Relaxed point defects in Sr3W2O9 (C2/c)

Each is one defect in a periodic cell, named by the atoms that it adds and removes. Nearby atoms may have rearranged, and its site needn't be the most stable one. Unless it was free, the lattice is the bulk crystal's, which may come from another functional.

One interstitial Be atom (BeO54Sr18W12, charge +2), loosely relaxed in r2SCAN:
85
Lattice="9.6663 0 0.0323 4.8331 8.3768 0.0162 -3.1776 0 13.4064" pbc="T T T"
Be 6.917 3.475 0.091
Sr 10.421 4.15 0.844
Sr 5.644 6.995 0.852
Sr 5.574 1.174 1.048
O 8.089 2.977 0.992
O 5.775 3.839 1.146
O 3.289 0.051 1.202
O 3.435 5.643 1.243
O 0.783 1.24 1.252
O 2.999 2.821 1.286
O 10.513 6.745 1.273
O 12.739 8.363 1.321
O 7.795 5.631 1.418
W 2.373 1.346 2.119
W 12.11 6.89 2.161
W 7.287 4.165 2.371
O 4.082 1.351 3.328
O 6.613 2.468 3.266
O 8.9 4.077 3.311
O 11.37 5.191 3.269
O 6.475 8.002 3.251
Sr 8.881 1.296 3.431
Sr 3.993 4.076 3.368
Sr 8.874 6.989 3.417
O 3.977 6.961 3.479
O 11.175 8.068 3.51
O 1.576 2.412 3.584
O 6.275 5.178 3.552
W 5.661 1.305 4.659
W 10.54 4.118 4.7
W 5.615 6.973 4.706
O 5.024 2.811 5.443
O 0.229 0.078 5.533
O 7.235 1.149 5.547
O 9.857 5.608 5.456
O 7.238 6.713 5.493
O 4.688 0.077 5.582
O 9.485 2.9 5.556
O 2.414 3.98 5.586
O 4.701 5.682 5.624
Sr 2.476 1.395 5.92
Sr 12.111 6.957 5.935
Sr 7.223 4.165 5.98
Sr -0.822 1.431 7.584
Sr 4.053 4.209 7.593
Sr 8.902 6.93 7.58
O 6.585 2.697 7.904
O 8.898 4.339 7.946
O 1.767 5.477 7.903
O 4.098 7.238 7.949
O 6.693 8.254 7.857
O 4.06 1.623 7.961
O 1.434 2.721 7.995
O 11.081 8.311 7.978
O 6.266 5.543 8.07
W 5.648 1.411 8.81
W 0.808 4.202 8.809
W 5.698 7.103 8.813
O 0.173 0.348 9.92
O 9.718 5.921 9.927
O 7.309 1.385 10.05
O 4.957 3.124 9.953
Sr 2.374 7.061 10.025
O 2.458 4.217 10.076
Sr 7.327 4.209 10.097
O 4.794 0.33 10.234
Sr 2.475 1.457 10.18
O -0.024 3.137 10.248
O 4.658 5.942 10.206
O 7.201 6.983 10.169
W 4.122 4.383 11.153
W -0.765 1.409 11.331
W 8.895 6.985 11.38
O 3.441 8.285 12.145
O 3.506 2.767 12.173
O 5.652 4.467 12.178
O 8.296 5.507 12.225
O 10.499 7.12 12.23
O 0.799 1.553 12.257
O 7.925 2.659 12.267
O 7.983 8.268 12.314
O 3.146 5.359 12.39
Sr 5.672 1.327 12.546
Sr 0.833 4.148 12.591
Sr 5.696 7.014 12.596

One interstitial Be atom (BeO54Sr18W12, atomic moments summing to 1.8 μB), loosely relaxed in r2SCAN:
85
Lattice="9.6663 0 0.0323 4.8331 8.3768 0.0162 -3.1776 0 13.4064" pbc="T T T"
Be 6.944 3.388 0.111
Sr 10.398 4.177 0.817
Sr 5.673 6.973 0.834
Sr 5.56 1.168 1.039
O 8.13 2.927 1.008
O 5.753 3.802 1.076
O 3.306 0.066 1.205
O 0.787 1.216 1.212
O 3.456 5.67 1.228
O 7.903 0.003 1.302
O 2.968 2.843 1.273
O 10.52 6.753 1.259
O 7.835 5.631 1.374
W 2.356 1.361 2.108
W 12.12 6.895 2.158
W 7.275 4.177 2.329
O 6.479 8.033 3.232
O 4.073 1.41 3.326
O 6.614 2.528 3.287
O 11.372 5.23 3.251
Sr 8.877 1.304 3.427
Sr 4.004 4.091 3.372
O 8.881 4.184 3.434
Sr 8.86 6.966 3.407
O 1.547 2.419 3.548
O 6.207 5.311 3.514
O 3.893 7.017 3.511
O 11.11 8.129 3.459
W 5.639 1.31 4.647
W 10.506 4.145 4.68
W 5.647 6.933 4.671
O 5.047 2.833 5.449
O 0.25 0.069 5.494
O 7.233 1.138 5.516
O 2.426 3.989 5.537
O 9.904 5.659 5.489
O 7.255 6.747 5.519
O 4.662 0.105 5.582
O 9.519 2.899 5.582
O 4.704 5.688 5.622
Sr 2.437 1.406 5.913
Sr 7.253 4.18 5.942
Sr 12.129 6.953 5.93
Sr -0.787 1.418 7.566
Sr 4.051 4.196 7.577
Sr 8.892 6.95 7.595
O 4.074 1.639 7.94
O 6.626 2.673 7.881
O 8.905 4.384 7.941
O 1.791 5.473 7.88
O 4.092 7.264 7.919
O 6.69 8.271 7.885
O 1.437 2.722 7.964
O 6.279 5.536 8.02
O 11.086 8.311 7.965
W 5.663 1.419 8.809
W 0.83 4.208 8.807
W 5.686 7.066 8.81
O 0.162 0.309 9.938
O 4.98 3.076 9.952
O 9.768 5.855 9.968
Sr 2.395 7.049 10.026
O 7.251 1.338 10.081
Sr 2.479 1.449 10.128
O 2.391 4.143 10.07
Sr 7.317 4.216 10.094
O 4.675 5.905 10.132
O 7.232 6.948 10.146
O 4.744 0.26 10.174
O -0.097 3.044 10.176
W 4.109 4.35 11.17
W -0.749 1.424 11.32
W 8.898 6.998 11.362
O 3.498 2.719 12.183
O 5.687 4.479 12.181
O 8.316 5.504 12.22
O 10.5 7.163 12.232
O 3.457 8.288 12.151
O 0.81 1.566 12.251
O 7.93 2.661 12.264
O 3.1 5.416 12.29
O 7.966 8.256 12.306
Sr 5.694 1.34 12.511
Sr 0.849 4.156 12.573
Sr 5.694 6.989 12.573

One interstitial Be atom (BeO54Sr18W12, charge +1, atomic moments summing to 0.9 μB), loosely relaxed in r2SCAN:
85
Lattice="9.6663 0 0.0323 4.8331 8.3768 0.0162 -3.1776 0 13.4064" pbc="T T T"
Be 6.899 3.454 0.106
Sr 10.4 4.162 0.863
Sr 5.673 6.954 0.897
O 8.111 2.949 0.974
Sr 5.577 1.175 1.074
O 5.728 3.795 1.119
O 3.302 0.062 1.203
O 0.783 1.213 1.238
O 3.442 5.662 1.226
O 2.963 2.834 1.28
O 10.52 6.755 1.273
O 12.737 8.376 1.334
O 7.843 5.626 1.408
W 2.363 1.35 2.119
W 12.12 6.888 2.171
W 7.284 4.158 2.344
O 4.101 1.39 3.317
O 6.635 2.494 3.29
O 11.379 5.219 3.261
O 6.499 8.025 3.253
Sr 4.012 4.086 3.363
O 8.904 4.141 3.429
Sr 8.869 6.959 3.424
Sr 8.892 1.288 3.455
O 3.93 6.99 3.5
O 11.142 8.092 3.5
O 1.574 2.407 3.571
O 6.234 5.282 3.554
W 5.646 1.304 4.653
W 10.517 4.129 4.687
W 5.654 6.919 4.684
O 5.045 2.826 5.446
O 0.247 0.052 5.511
O 7.233 1.139 5.539
O 9.902 5.642 5.493
O 7.258 6.74 5.545
O 4.662 0.101 5.586
O 9.535 2.883 5.597
O 2.428 3.987 5.557
O 4.707 5.683 5.641
Sr 2.438 1.401 5.897
Sr 7.25 4.165 5.917
Sr 12.129 6.94 5.904
Sr -0.808 1.411 7.55
Sr 4.055 4.184 7.548
Sr 8.901 6.938 7.554
O 4.064 1.618 7.947
O 6.597 2.683 7.891
O 8.903 4.346 7.938
O 1.79 5.466 7.918
O 4.1 7.237 7.948
O 6.694 8.264 7.887
O 1.444 2.72 8.009
O 11.083 8.308 7.97
O 6.268 5.541 8.066
W 5.651 1.411 8.806
W 0.806 4.205 8.809
W 5.699 7.094 8.813
O 0.146 0.348 9.915
O 4.942 3.125 9.927
O 9.702 5.914 9.922
Sr 2.363 7.065 10.019
O 7.272 1.373 10.064
O 2.417 4.217 10.117
Sr 7.324 4.204 10.092
O 4.765 0.302 10.212
Sr 2.476 1.456 10.159
O -0.053 3.117 10.234
O 4.626 5.93 10.189
O 7.159 6.967 10.201
W 4.118 4.37 11.157
W -0.766 1.411 11.333
W 8.898 6.987 11.38
O 5.666 4.474 12.148
O 3.445 8.28 12.148
O 0.8 1.551 12.247
O 3.519 2.76 12.164
O 8.303 5.504 12.222
O 10.503 7.115 12.226
O 7.918 2.655 12.268
O 7.987 8.266 12.315
O 3.165 5.352 12.403
Sr 5.678 1.319 12.567
Sr 0.837 4.148 12.61
Sr 5.699 7.005 12.628
